Relaxed structures: amorphous SiO2/HfO2 with an oxide layer of 50% Cs and 50% Zr

Each slab has the added oxide between SiO2 below and HfO2 above. Learned potentials melted, quenched and relaxed it. DFT then relaxed only its middle, for up to 12 steps.

A slab (Cs4Hf24O106Si24Zr4), relaxed in r2SCAN:
162
Lattice="10.5 0 0 0 10.5 0 0 0 30" pbc="T T F"
O 0.8 4.905 5.338
O 2.121 7.28 5.322
O 3.674 9.359 5.627
O 4.831 1.484 5.731
O 0.813 2.128 5.683
O 10.127 7.461 5.693
O 3.021 3.514 5.799
Si 0.868 6.426 5.906
O 6.137 9.443 5.962
Si 1.425 3.586 6.086
O 0.05 10.174 6.096
Si 4.831 10.38 6.206
Si 3.241 7.932 6.294
Si 4.372 2.923 6.487
O 5.405 4.219 6.472
O 4.287 6.705 6.478
Si 9.913 8.779 6.647
O 6.742 6.724 6.715
Si 0.687 0.964 6.833
O 8.355 8.876 6.876
Si 6.857 8.357 6.958
Si 5.452 5.758 7.085
O 1.055 6.288 7.524
O 2.126 0.716 7.576
O 1.073 3.748 7.662
O 2.691 8.242 7.811
O 4.603 10.493 7.798
O 4.023 2.496 8.03
O 10.264 1.556 8.057
O 0.096 8.623 8.109
Si 3.498 0.993 8.428
Si 1.317 7.613 8.414
O 6.269 8.581 8.444
O 5.309 5.519 8.692
Si 0.381 2.865 8.816
O 7.721 5.05 9.697
Cs 7.008 1.629 9.838
O 9.703 3.564 9.777
O 1.691 6.888 9.824
O 1.534 2.527 9.915
O 3.633 0.852 10.01
Si 6.216 5.54 9.987
Si 6.374 8.54 10.05
O 7.798 9.242 10.342
O 6.259 7.024 10.623
O 5.216 9.426 10.702
O 5.482 4.353 10.788
Si 8.798 4.5 10.8
O 2.561 9.187 10.835
O 10.379 8.889 10.853
Si 3.827 10.163 11.119
Si 2.005 6.136 11.247
O 1.3 4.693 11.318
Si 1.699 3.105 11.462
Si 8.932 9.262 11.529
O 9.423 5.756 11.598
O 3.566 5.825 11.711
Si 1.257 8.788 11.716
O 3.299 3.214 11.923
O 7.903 3.699 11.957
Si 4.384 4.421 11.967
O 8.988 0.18 12.244
O 1.417 7.248 12.265
O 0.779 2.305 12.476
O 8.477 8.059 12.51
O 3.927 0.218 12.599
Si 8.967 6.585 12.971
O 1.141 9.74 12.973
O 5.43 4.313 13.231
Si 7.099 4.286 13.32
O 7.577 5.834 13.454
Zr 10.38 0.79 13.72
O 10.001 6.72 14.149
O 2.879 8.301 14.308
Zr 3.054 10.256 14.422
O 7.559 3.509 14.63
O 1.534 0.95 14.849
Hf 1.057 7.915 15.016
O 10.055 9.581 15.105
O 9.334 1.693 15.156
Cs 2.688 3.665 15.23
Cs 6.71 8.884 15.275
O 6.741 1.272 15.705
Si 7.948 2.32 15.721
O 4.228 0.261 15.848
O 1.571 6.291 15.997
O 1.671 9.108 16.56
Zr 0.356 0.027 16.826
Cs 8.352 5.841 16.811
O 4.958 3.273 16.992
Hf 5.331 1.279 17.15
O 8.197 2.88 17.206
O 1.066 1.833 17.272
Zr 1.467 6.361 17.976
O 6.379 10.181 17.965
O 10.363 7.519 18.078
O 0.288 4.64 18.394
O 3.488 1.907 18.732
O 10.071 10.149 18.682
O 2.852 4.561 18.773
Hf 1.496 2.823 18.86
Hf 4.838 3.789 18.939
O 6.022 2.032 19.02
O 6.691 4.659 19.005
O 2.911 7.121 19.09
Hf 7.878 2.702 19.225
O 10.012 2.535 19.565
O 6.443 7.843 19.579
Hf 6.662 9.86 19.842
Hf 10.039 7.972 19.99
O 8.763 6.301 20.142
O 8.092 0.925 20.17
O 1.583 1.261 20.311
Hf 10.079 4.71 20.308
Hf 6.718 6.163 20.43
O 0.835 6.391 20.369
Hf 10.143 0.523 20.488
Hf 3.608 1.245 20.618
O 4.793 5.594 20.567
Hf 2.841 5.82 20.553
O 4.846 10.166 20.697
O 4.507 3.063 20.842
O 8.477 9.05 20.796
O 0.873 9.202 20.843
O 8.271 3.868 20.86
O 1.434 3.979 20.859
O 3.016 2.2 22.43
O 6.513 2.201 22.432
O 10.015 2.196 22.434
O 3.016 7.448 22.446
O 6.514 7.449 22.446
O 10.015 7.445 22.444
O 3.015 4.726 22.63
O 6.521 4.726 22.635
O 10.018 4.724 22.631
O 3.016 9.974 22.633
O 6.519 9.974 22.635
O 10.016 9.969 22.638
Hf 1.266 3.611 22.916
Hf 4.767 3.614 22.916
Hf 8.268 3.612 22.919
Hf 1.267 8.859 22.929
Hf 4.766 8.861 22.929
Hf 8.265 8.859 22.931
Hf 6.517 0.95 24.016
Hf 10.017 0.945 24.017
Hf 3.017 0.95 24.015
Hf 3.017 6.193 24.025
Hf 6.518 6.195 24.027
Hf 10.018 6.192 24.025
O 1.269 2.24 24.386
O 4.763 2.242 24.386
O 8.262 2.238 24.388
O 1.266 5.046 24.446
O 4.766 5.047 24.445
O 8.272 5.045 24.449
O 1.267 7.487 24.401
O 4.765 7.487 24.401
O 8.262 7.486 24.402
O 1.267 10.302 24.447
O 4.767 10.303 24.446
O 8.267 10.3 24.451

A slab (Cs4Hf24O106Si24Zr4), relaxed in r2SCAN:
162
Lattice="10.5 0 0 0 10.5 0 0 0 30" pbc="T T F"
O 8.537 1.519 5.339
O 7.318 6.586 5.441
O 7.627 9.33 5.375
O 8.149 4.062 5.614
O 9.685 7.836 5.571
O 0.241 3.421 5.682
O 1.026 5.926 5.845
Si 9.214 2.897 5.998
O 5.529 4.662 5.986
Si 8.112 7.9 6.006
Si 7.677 0.293 6.07
O 2.837 4.144 6.233
Si 7.079 5.138 6.176
Si 0.442 7.311 6.424
O 6.146 0.677 6.503
Si 1.261 4.443 6.483
O 1.574 8.473 6.69
Si 4.309 4.074 6.912
O 4.557 2.524 7.224
O 8.451 0.153 7.488
O 9.367 2.627 7.596
O 7.882 7.853 7.626
Si 5.653 1.527 7.823
O 7.405 5.312 7.767
O 10.353 6.924 7.875
O 3.285 7.091 7.988
O 0.984 4.418 8.103
Si 2.449 8.462 8.073
O 4.376 4.827 8.346
Si 8.473 1.536 8.356
O 7.002 2.208 8.426
O 3.362 9.729 8.421
Si 7.291 6.694 8.616
O 5.745 7.101 8.764
Si 4.351 6.326 8.922
O 5.203 0.692 9.104
Si 0.172 7.18 9.433
O 1.471 8.159 9.38
Si 0.991 4.571 9.686
Si 3.854 0.07 9.764
O 8.998 1.571 9.903
O 2.857 1.383 9.958
O 2.25 5.474 10.097
O 10.368 5.683 10.072
O 7.78 6.464 10.115
O 1.075 3.192 10.527
O 9.761 8.055 10.46
O 4.476 6.131 10.563
Si 2.458 2.455 11.079
Si 8.401 7.505 11.136
O 4 9.768 11.094
O 3.555 3.648 11.321
Si 3.298 5.308 11.339
O 7.606 8.895 11.426
Si 9.025 1.514 11.498
O 9.83 0.111 11.881
O 7.608 0.883 12.187
O 9.43 2.801 12.393
Cs 1.76 8.703 12.431
Si 8.403 9.951 12.367
O 2.194 1.689 12.495
O 8.518 6.78 12.575
O 2.986 5.875 12.757
Cs 5.887 4.292 13.199
Cs 5.007 10.281 13.697
O 8.677 9.145 13.756
Si 9.776 2.796 14.019
Si 8.388 7.535 14.016
Si 2.268 2.148 14.088
O 0.85 2.994 14.291
O 3.582 2.896 14.495
O 9.105 1.445 14.604
O 9.088 4.126 14.717
O 6.971 7.381 14.731
O 9.543 6.801 14.915
O 2.048 0.793 15.027
Cs 2.616 5.545 15.528
Si 9.299 5.399 15.73
Zr 8.453 0.641 16.345
O 6.943 1.963 16.42
O 7.814 5.524 16.434
O 8.381 9.125 16.562
O 5.426 8.746 16.658
Zr 7.032 7.638 16.797
Zr 1.682 0.336 16.922
O 10.337 5.274 16.918
O 10.176 1.403 17.033
O 2.633 9.159 17.046
Zr 6.829 3.825 17.089
O 5.254 5.029 17.072
Hf 4.232 8.806 18.251
O 2.865 0.961 18.364
O 8.456 3.624 18.486
O 3.289 6.965 18.58
O 8.429 7.261 18.558
O 8.405 0.22 18.657
O 5.846 7.209 18.672
O 3.379 3.67 18.829
O 0.527 10.45 18.796
O 5.399 0.111 18.885
O 5.92 3.418 18.884
O 0.487 3.618 18.948
Hf 9.882 5.41 18.939
O 0.465 7.22 18.878
Hf 4.523 5.412 18.988
Hf 9.784 1.906 19.071
Hf 9.693 8.869 19.138
Hf 4.445 1.931 19.256
O 3.039 9.029 20.067
Hf 6.976 0.086 20.26
Hf 1.898 0.162 20.344
Hf 1.959 3.712 20.34
Hf 1.969 7.188 20.252
Hf 7.108 7.193 20.287
Hf 7.288 3.645 20.37
O 8.352 5.405 20.356
O 8.329 1.929 20.501
O 8.332 8.916 20.543
O 3.065 5.45 20.559
O 0.533 1.8 20.722
O 3.096 1.87 20.72
O 0.568 5.422 20.714
O 5.808 5.407 20.665
O 5.813 1.852 20.805
O 0.544 8.915 20.795
O 5.87 8.857 20.791
O 1.707 0.139 22.435
O 6.952 0.148 22.412
O 1.707 3.632 22.434
O 6.955 3.637 22.413
O 1.706 7.137 22.437
O 6.953 7.141 22.416
O 4.423 0.14 22.615
O 9.679 0.136 22.619
O 4.425 3.639 22.617
O 9.68 3.634 22.621
O 4.423 7.141 22.614
O 9.68 7.138 22.624
Hf 0.297 1.885 22.916
Hf 5.542 1.89 22.896
Hf 0.294 5.385 22.919
Hf 5.541 5.39 22.897
Hf 0.296 8.888 22.918
Hf 5.54 8.892 22.895
Hf 2.962 0.138 24.017
Hf 8.203 0.139 24.001
Hf 2.962 3.636 24.016
Hf 8.203 3.635 24.002
Hf 2.962 7.138 24.016
Hf 8.203 7.138 24.003
O 1.666 1.89 24.393
O 4.111 1.887 24.433
O 6.91 1.894 24.373
O 9.352 1.885 24.435
O 1.665 5.387 24.393
O 4.109 5.389 24.431
O 6.909 5.392 24.37
O 9.349 5.385 24.434
O 1.666 8.889 24.393
O 4.11 8.888 24.433
O 6.91 8.897 24.366
O 9.35 8.889 24.436

A slab (Cs4Hf24O106Si24Zr4), relaxed in r2SCAN:
162
Lattice="10.5 0 0 0 10.5 0 0 0 30" pbc="T T F"
O 0.289 7.352 5.33
O 8.168 8.371 5.329
O 7.539 0.433 5.489
O 8.546 5.795 5.538
O 2.95 8.216 5.535
O 5.524 9.154 5.46
O 7.878 3.098 5.864
Si 9.219 7.242 5.863
Si 7.068 9.426 5.931
O 3.415 0.221 6.191
O 10.325 4.081 6.235
Si 4.06 9.236 6.19
O 9.895 1.526 6.258
Si 1.636 7.568 6.257
Si 8.265 1.59 6.366
O 1.94 2.366 6.384
Si 8.732 4.411 6.357
Si 0.412 2.685 6.8
O 2.099 6.208 7.03
Si 2.875 1.327 7.235
O 1.203 8.597 7.447
O 9.375 7.399 7.481
O 7.112 9.356 7.562
O 4.313 8.902 7.741
O 7.849 1.303 7.945
O 4.19 2.051 7.881
O 8.316 4.594 7.901
O 6.386 6.738 8.14
Si 10.303 8.498 8.244
O 9.588 9.929 8.194
O 1.874 0.763 8.425
O 0.317 2.795 8.429
O 5.764 4.244 8.43
O 3.12 4.274 8.455
Si 2.657 5.803 8.504
Si 8.041 10.284 8.53
Si 5.13 7.724 8.641
Si 7.008 5.279 8.686
Si 4.426 3.384 8.783
O 3.954 6.67 8.96
Si 0.922 1.577 9.435
O 1.569 6.139 9.726
O 10.258 8.06 9.742
O 5.595 8.412 10.032
O 7.657 10.051 10.045
O 7.51 5.451 10.218
O 0.223 0.281 10.263
O 4.543 3.018 10.345
Si 0.532 6.993 10.645
O 1.763 2.257 10.686
O 2.728 10.249 10.796
Si 6.84 8.951 10.922
Si 1.18 9.833 11.243
O 9.916 6.101 11.352
O 7.817 7.763 11.392
Si 8.22 6.153 11.552
O 1.149 8.231 11.634
Si 2.485 1.145 11.671
Si 4.898 2.733 11.887
O 6.312 1.992 12.026
O 6.268 9.788 12.182
O 3.761 1.662 12.432
O 1.328 0.341 12.589
O 4.66 4.044 12.793
Si 6.901 0.686 12.86
O 8.45 0.671 12.995
O 7.917 5.567 12.961
Cs 9.897 3.037 13.648
Cs 3.814 8.786 13.706
Cs 9.466 8.867 14.246
O 6.071 0.679 14.288
Si 4.391 4.074 14.417
O 3.044 3.286 14.84
O 4.366 5.603 14.939
O 5.634 3.217 15.066
Si 6.028 1.71 15.551
Cs 7.321 5.894 15.927
O 1.357 1.255 16.203
O 7.501 1.868 16.212
O 1.752 6.913 16.231
O 4.884 1.026 16.537
O 4.491 8.123 16.638
Hf 2.707 2.652 16.71
Zr 3.532 6.33 16.714
O 0.198 9.141 16.812
O 1.347 3.907 17.212
O 7.276 9.035 17.228
O 3.999 4.266 17.378
Zr 5.47 9.626 17.486
Hf 0.8 0.224 17.728
Zr 0.855 7.588 17.976
Hf 7.812 2.376 18.136
O 6.635 3.858 18.171
O 2.143 9.352 18.479
O 6.657 0.75 18.595
O 2.599 6.475 18.584
O 2.387 1.55 18.657
O 9.675 2.893 18.684
O 10.225 5.839 18.667
O 9.475 0.417 18.808
O 5.56 6.295 18.804
Hf 0.69 4.132 19.049
O 9.589 8.166 18.991
Hf 4.962 4.372 19.1
Hf 8.023 9.353 19.138
O 5.809 9.157 19.478
O 2.722 4.1 19.789
O 4.815 2.593 20.192
O 7.709 2.35 20.299
O 1.2 7.754 20.41
Hf 2.459 9.299 20.44
Hf 6.066 1.019 20.503
Hf 9.573 1.571 20.529
Zr 2.727 2.12 20.549
Hf 9.418 6.629 20.488
Hf 5.801 7.215 20.52
O 7.726 7.883 20.548
Hf 2.597 6.157 20.551
O 0.742 2.707 20.677
O 3.875 7.888 20.736
O 4.062 0.233 20.948
O 0.988 0.125 20.972
O 0.725 5.338 20.994
O 4.527 5.412 20.999
O 7.986 5.389 20.988
O 7.911 10.499 20.991
O 6.082 1.348 22.639
O 9.585 1.346 22.639
O 2.586 1.351 22.64
O 2.578 6.6 22.634
O 6.085 6.597 22.636
O 9.587 6.597 22.637
O 2.584 4.073 22.83
O 6.085 4.072 22.83
O 9.585 4.068 22.826
O 2.585 9.325 22.831
O 6.085 9.321 22.828
O 9.585 9.321 22.828
Hf 0.834 5.191 23.119
Hf 4.334 5.189 23.118
Hf 7.836 5.188 23.119
Hf 0.836 10.441 23.122
Hf 4.335 10.442 23.123
Hf 7.835 10.439 23.121
Hf 2.584 2.606 24.223
Hf 6.084 2.604 24.222
Hf 9.585 2.604 24.221
Hf 2.583 7.854 24.219
Hf 6.084 7.854 24.218
Hf 9.585 7.853 24.219
O 0.835 1.313 24.594
O 4.335 1.314 24.595
O 7.834 1.312 24.59
O 0.832 3.755 24.648
O 4.334 3.756 24.648
O 7.836 3.755 24.649
O 0.834 6.562 24.592
O 4.33 6.564 24.586
O 7.836 6.562 24.589
O 0.833 9.005 24.648
O 4.335 9.004 24.648
O 7.834 9.004 24.648

A slab (Cs4Hf24O106Si24Zr4), relaxed in r2SCAN:
162
Lattice="10.5 0 0 0 10.5 0 0 0 30" pbc="T T F"
O 8.62 4.161 5.239
O 5.714 4.137 5.432
O 0.747 5.16 5.397
O 2.702 7.331 5.525
O 5.277 7.773 5.711
O 7.341 6.293 5.848
O 3.892 2.138 5.859
Si 7.195 4.681 5.91
O 3.81 9.864 6.037
Si 10.064 4.243 6.059
O 3.202 4.806 6.148
Si 2.022 5.938 6.114
Si 4.367 3.67 6.282
Si 3.845 8.242 6.279
O 0.061 2.708 6.408
O 7.486 8.92 6.497
Si 6.628 7.547 6.565
O 9.301 0.423 6.678
Si 3.911 0.792 6.817
Si 8.727 9.537 7.329
O 7.202 4.192 7.448
O 9.757 8.275 7.411
Si 9.943 1.676 7.532
O 9.688 4.899 7.51
O 1.394 6.51 7.497
O 2.667 0.768 7.828
O 5.21 1.019 7.813
O 4.679 3.568 7.871
O 3.847 7.892 7.883
O 6.277 7.185 8.132
Si 0.535 7.675 8.217
Si 8.517 4.153 8.367
O 8.979 2.593 8.484
O 1.433 8.998 8.461
O 0.371 0.977 8.664
Si 5.148 2.332 8.8
O 8.257 10.079 8.779
Si 1.675 0.043 8.865
Si 4.896 7.31 8.99
O 6.518 2.756 9.582
O 8.359 5.088 9.628
O 10.481 7.068 9.592
O 4.142 6.064 9.745
O 4.086 2.093 10.016
O 5.41 8.231 10.225
Si 8.437 10.233 10.4
O 2 10.36 10.443
O 9.967 10.182 10.873
O 7.848 1.114 11.043
Si 7.04 2.515 11.116
O 1.773 5.765 11.065
Si 0.466 6.719 11.084
O 7.772 8.949 11.104
Si 8.254 5.323 11.202
Si 3.407 5.717 11.194
Si 6.533 7.971 11.38
O 7.087 6.422 11.465
Si 0.882 9.76 11.495
Si 4.162 2.588 11.578
O 3.782 4.177 11.583
O 7.905 3.791 11.709
O 9.697 5.897 11.758
O 0.853 8.145 11.774
O 5.723 2.398 12.053
O 3.818 6.892 12.223
O 3.285 1.608 12.507
O 5.882 8.373 12.791
O 1.202 0.017 12.875
O 3.56 9.457 13.217
Si 4.358 8.02 13.296
Si 2.713 0.355 13.431
Cs 0.545 3.527 13.749
O 2.898 4.824 14.437
O 4.443 7.404 14.753
O 2.617 0.834 14.929
Cs 5.8 0.807 15.399
Zr 4.254 5.422 15.501
O 5.673 3.979 15.734
O 8.769 4.031 16.345
O 1.225 3.212 16.516
Cs 8.839 7.867 16.595
Cs 2.265 8.309 16.842
Zr 2.102 1.473 16.897
Zr 6.944 3.971 17.225
O 0.62 0.378 17.399
O 3.743 5.792 17.369
O 3.837 0.667 17.517
Hf 10.264 3.994 17.571
O 7.26 1.956 17.654
O 0.328 5.914 17.701
O 7.138 5.929 17.707
O 9.814 2.454 18.92
O 2.158 1.931 19.096
O 5.703 4.439 19.201
O 5.781 9.875 19.22
Hf 7.25 0.863 19.307
Hf 3.853 5.681 19.334
O 9.042 10.204 19.327
O 2.008 4.59 19.375
O 9.092 4.769 19.373
O 9.073 7.322 19.364
O 2.055 9.91 19.398
Hf 0.362 0.738 19.465
Hf 3.852 0.659 19.531
O 5.464 1.846 19.501
Zr 0.413 6.105 19.721
Hf 7.342 6.07 19.713
O 2.433 7.124 19.768
O 5.313 7.031 19.86
O 7.557 2.238 20.765
Hf 9.244 3.356 20.838
Hf 9.072 8.736 20.842
Hf 2.111 3.243 20.87
Hf 5.604 3.278 20.886
Hf 1.979 8.704 20.938
Hf 5.775 8.73 20.879
O 0.407 2.132 21.116
O 3.745 2.084 21.147
O 0.303 7.559 21.148
O 3.922 4.681 21.241
O 7.408 7.537 21.163
O 3.9 9.69 21.239
O 0.348 4.744 21.343
O 7.32 4.721 21.321
O 0.334 10.027 21.291
O 7.351 10.048 21.332
O 2.115 3.579 22.991
O 5.614 3.584 22.988
O 9.122 3.579 22.99
O 2.119 8.828 22.998
O 5.617 8.833 22.996
O 9.126 8.828 22.999
O 2.114 0.856 23.194
O 5.616 0.858 23.188
O 9.118 0.855 23.192
O 2.117 6.107 23.191
O 5.618 6.111 23.183
O 9.119 6.108 23.188
Hf 0.368 4.994 23.476
Hf 3.868 4.996 23.472
Hf 7.367 4.997 23.471
Hf 0.368 10.243 23.485
Hf 3.864 10.245 23.481
Hf 7.366 10.246 23.48
Hf 2.115 2.334 24.578
Hf 5.615 2.334 24.572
Hf 9.116 2.332 24.576
Hf 2.118 7.58 24.583
Hf 5.619 7.581 24.578
Hf 9.121 7.578 24.582
O 3.865 3.629 24.947
O 7.364 3.628 24.942
O 0.364 1.186 25.006
O 3.866 1.188 25.003
O 7.364 1.188 25.001
O 0.366 3.627 24.952
O 0.367 6.433 25.004
O 3.871 6.434 25
O 7.368 6.434 24.999
O 0.371 8.875 24.961
O 3.866 8.877 24.954
O 7.369 8.877 24.952

A slab (Cs4Hf24O106Si24Zr4), relaxed in r2SCAN:
162
Lattice="10.5 0 0 0 10.5 0 0 0 30" pbc="T T F"
O 6.755 5.609 5.379
O 3.919 6.022 5.369
O 9.316 6.219 5.386
O 10.026 8.776 5.386
O 8.464 3.611 5.553
O 1.366 6.71 5.552
O 8.96 0.891 5.768
Si 8.218 5.173 5.952
Si 10.4 7.28 5.953
O 2.693 2.35 6.066
O 5.055 3.831 6.12
Si 5.292 5.45 6.053
O 0.951 0.298 6.233
Si 9.948 10.167 6.236
Si 2.692 6.386 6.404
Si 8.991 2.382 6.472
Si 4.161 2.634 6.738
O 0.071 2.704 6.745
O 4.995 1.237 6.76
Si 1.38 1.749 6.831
O 3.12 7.67 7.297
O 5.401 6.365 7.419
O 5.299 9.043 7.372
O 2.547 5.173 7.497
O 8.339 5.241 7.571
O 10.437 7.407 7.584
O 9.418 9.768 7.734
O 8.08 2.36 7.826
Si 5.199 0.071 7.887
Si 4.609 7.704 7.955
O 3.86 3.095 8.26
O 1.715 1.569 8.395
O 6.625 0.3 8.594
Si 9.597 8.398 8.584
Si 3.162 4.442 8.824
O 3.906 0.121 8.865
O 8.208 7.57 8.853
Si 8.342 5.941 9.012
Si 7.516 1.564 9.061
Si 2.49 0.611 9.483
O 9.76 5.271 9.524
O 4.649 7.747 9.572
O 1.801 4.233 9.679
O 4.164 5.236 9.791
O 8.662 0.839 9.907
O 6.857 2.682 10.04
O 1.587 9.875 9.955
O 10.081 8.652 10.097
O 7.263 5.617 10.162
Si 0.313 4.306 10.293
O 10.394 2.73 10.403
Si 4.209 6.605 10.675
O 2.922 1.395 10.842
Si 9.547 1.538 11.063
Cs 6.804 9.305 11.342
Si 0.615 9.39 11.297
O 2.848 7.016 11.386
Si 7.038 2.785 11.654
Si 6.913 5.792 11.743
O 10.184 0.254 11.767
O 0.342 4.957 11.763
O 5.434 6.495 11.754
O 8.525 2.272 12.114
O 6.011 1.709 12.219
Si 2.686 0.824 12.35
O 6.808 4.252 12.29
O 0.263 8.097 12.402
O 1.86 9.958 12.415
Hf 1.437 6.265 12.634
O 7.904 6.666 12.665
O 2.06 2.146 13.103
O 4.053 0.454 13.179
O 2.764 4.849 13.161
Si 5.226 1.513 13.639
Si 2.889 3.395 13.796
O 4.464 2.954 13.883
Zr 9.277 7.307 14.151
O 0.359 6.292 14.348
O 6.133 1.034 14.812
Cs 10.083 1.08 14.823
O 2.311 3.412 15.286
O 9.273 8.716 15.632
Cs 6.834 3.83 15.659
O 8.105 6.451 15.673
Cs 3.886 9.895 16.009
Hf 8.24 7.769 17.083
Zr 2.543 3.329 17.19
O 1.037 2.024 17.334
O 4.324 2.239 17.323
O 1.716 5.232 17.327
O 6.637 8.875 17.494
O 7.35 6.519 18.713
O 9.675 7.493 18.703
Zr 0.767 5.501 18.943
O 1.679 0.1 19.047
O 4.363 0.122 19.003
O 9.665 0.115 19.047
Hf 5.324 2.058 19.014
O 9.739 3.803 18.968
O 4.278 4.031 19.049
O 1.783 7.436 18.997
Hf 0.476 1.879 19.219
O 1.696 3.585 19.179
O 4.712 7.275 19.176
Hf 5.723 9.133 19.241
O 6.827 3.506 19.342
O 6.803 0.668 19.524
Zr 5.783 5.444 19.537
Hf 0.574 8.984 19.474
Hf 8.498 3.875 20.494
Hf 8.419 7.104 20.462
O 7.258 8.807 20.503
Hf 8.39 0.096 20.552
Hf 3.041 0.201 20.593
O 1.996 5.552 20.645
Hf 3.151 7.291 20.558
Hf 3.025 3.761 20.656
O 1.846 1.891 20.847
O 4.442 2.04 20.9
O 9.36 1.989 20.928
O 9.741 5.554 20.93
O 7.182 5.513 20.994
O 9.718 8.894 21.031
O 1.934 8.975 20.985
O 4.454 5.511 21.115
O 4.471 9.037 21.055
O 3.292 0.239 22.699
O 8.542 0.244 22.697
O 3.296 3.74 22.699
O 8.545 3.745 22.698
O 3.298 7.245 22.702
O 8.549 7.238 22.7
O 0.567 0.239 22.892
O 5.816 0.24 22.896
O 0.571 3.74 22.895
O 5.82 3.741 22.893
O 0.576 7.239 22.893
O 5.823 7.238 22.895
Hf 4.702 1.991 23.183
Hf 9.953 1.99 23.18
Hf 4.706 5.489 23.184
Hf 9.955 5.491 23.183
Hf 4.704 8.989 23.184
Hf 9.955 8.988 23.18
Hf 2.038 0.238 24.282
Hf 7.287 0.24 24.281
Hf 2.038 3.737 24.283
Hf 7.29 3.74 24.283
Hf 2.041 7.238 24.285
Hf 7.292 7.239 24.283
O 8.58 1.992 24.649
O 8.582 8.992 24.648
O 0.889 1.987 24.709
O 3.329 1.989 24.651
O 6.139 1.992 24.71
O 0.892 5.49 24.713
O 3.333 5.487 24.652
O 6.143 5.489 24.712
O 8.584 5.49 24.655
O 0.891 8.988 24.709
O 3.333 8.991 24.657
O 6.141 8.988 24.71

A slab (Cs4Hf24O106Si24Zr4), relaxed in r2SCAN:
162
Lattice="10.5 0 0 0 10.5 0 0 0 30" pbc="T T F"
O 10.09 9.16 5.311
O 9.346 1.275 5.395
O 10.116 6.56 5.381
O 9.196 4.045 5.527
O 2.081 8.043 5.621
Si 0.441 7.893 5.893
O 7.469 5.895 6.061
Si 9.2 10.285 6.087
Si 9.087 5.543 6.172
O 4.703 9.292 6.211
O 7.614 9.796 6.184
Si 9.341 2.633 6.316
O 5.853 1.203 6.377
O 4.55 5.86 6.368
Si 3.198 8.731 6.693
Si 6.062 10.117 6.723
O 5.995 3.833 6.838
Si 6.083 5.442 6.835
O 0.166 2.857 7.218
Si 6.465 2.39 7.321
O 8.076 2.392 7.296
O 2.293 9.936 7.287
O 0.282 7.858 7.534
O 10.027 10.475 7.492
O 1.754 5.787 7.636
Si 3.392 6.002 7.569
O 9.614 5.577 7.749
O 3.493 7.612 7.846
Si 1.002 10.329 8.187
O 6.267 6.156 8.277
Si 0.398 6.431 8.345
O 6.15 9.936 8.339
O 3.85 4.76 8.539
O 1.461 1.271 8.768
O 6.029 2.026 8.838
Si 0.568 2.601 8.76
O 1.622 3.693 9.405
O 0.912 9.285 9.407
Si 5.944 0.535 9.512
O 9.801 2.883 9.717
Si 6.925 6.743 9.651
O 7.866 8.12 9.677
Si 2.978 4.4 9.931
O 0.133 6.32 9.883
O 4.436 0.399 10.119
O 7.814 5.591 10.341
O 7.192 0.132 10.508
Zr 9.536 4.663 10.647
O 2.6 5.828 10.62
O 5.627 7.151 10.564
Si 8.015 9.249 10.87
Si 0.745 9.227 10.979
O 3.62 3.498 11.158
O 9.612 9.51 11.261
O 1.992 10.23 11.481
Si 3.632 10.485 11.483
O 1.097 7.856 11.737
Si 1.566 6.286 11.805
Si 5.591 8.019 11.925
O 4.42 9.133 11.922
O 8.491 3.556 12.101
O 0.353 5.26 12.114
O 7.117 8.616 12.13
O 3.878 1.216 12.503
Si 3.412 2.78 12.64
O 1.816 2.736 13.031
Si 9.114 2.566 13.147
O 2.551 6.328 13.134
O 5.18 7.015 13.149
O 8.797 1.104 13.475
O 4.213 3.421 13.909
Si 3.732 7.034 13.948
O 10.022 3.441 14.144
Cs 0.602 9.648 14.349
Cs 7.157 5.232 14.416
Si 1.109 3.114 14.469
O 3.428 8.514 14.473
O 1.796 4.385 15.122
O 1.051 1.794 15.419
O 4.013 6.281 15.417
Zr 3.802 4.182 15.82
Cs 6.863 1.147 15.881
Cs 0.085 6.388 16.218
Zr 3.968 8.317 16.477
O 5.619 4.044 16.713
O 2.335 9.217 16.941
O 5.634 9.225 16.869
O 9.52 10.247 17.006
Zr 0.04 1.451 17.137
O 9.163 2.861 17.238
O 2.888 3.292 17.263
O 4.021 7.894 18.534
O 7.723 5.318 18.638
O 7.652 8.058 18.623
Hf 5.852 4.225 18.724
O 3.997 5.311 18.689
O 0.494 8.04 18.675
O 7.513 0.067 18.785
O 0.733 0.162 18.774
O 0.664 2.692 18.754
O 0.577 5.178 18.813
Hf 5.89 9.263 18.905
Hf 9.294 9.26 18.884
O 4.053 10.423 18.867
Hf 2.267 9.195 18.994
Hf 2.416 3.907 19.116
Hf 9.276 3.885 19.051
O 7.26 2.881 19.3
O 4.539 2.853 19.42
Hf 7.617 6.653 20.219
Hf 7.697 1.271 20.349
Hf 0.536 6.623 20.265
Hf 4.074 6.611 20.253
Hf 3.999 1.22 20.358
Hf 0.644 1.385 20.378
O 2.322 7.734 20.44
O 5.813 7.831 20.385
O 9.4 2.481 20.519
O 9.32 7.761 20.492
O 2.34 2.482 20.58
O 5.847 5.274 20.639
O 5.854 0.241 20.747
O 9.362 10.455 20.663
O 2.384 5.237 20.767
O 9.295 5.23 20.751
O 2.294 10.447 20.782
O 0.584 1.146 22.427
O 4.096 1.141 22.432
O 7.595 1.145 22.429
O 0.579 6.394 22.425
O 4.095 6.39 22.427
O 7.583 6.396 22.428
O 0.584 3.87 22.618
O 4.087 3.864 22.616
O 7.585 3.869 22.62
O 0.59 9.12 22.614
O 4.092 9.117 22.619
O 7.591 9.118 22.625
Hf 2.336 4.984 22.906
Hf 5.836 4.987 22.91
Hf 9.334 4.988 22.909
Hf 2.341 10.236 22.911
Hf 5.843 10.236 22.914
Hf 9.34 10.24 22.912
Hf 0.585 2.403 24.01
Hf 4.088 2.403 24.011
Hf 7.587 2.402 24.011
Hf 4.09 7.65 24.008
Hf 0.587 7.653 24.005
Hf 7.589 7.65 24.012
O 2.338 1.111 24.378
O 5.844 1.112 24.383
O 9.341 1.112 24.385
O 2.337 3.552 24.436
O 5.833 3.554 24.44
O 9.335 3.554 24.438
O 2.337 6.361 24.37
O 5.838 6.361 24.384
O 9.334 6.362 24.38
O 2.338 8.8 24.436
O 5.838 8.802 24.441
O 9.343 8.803 24.438
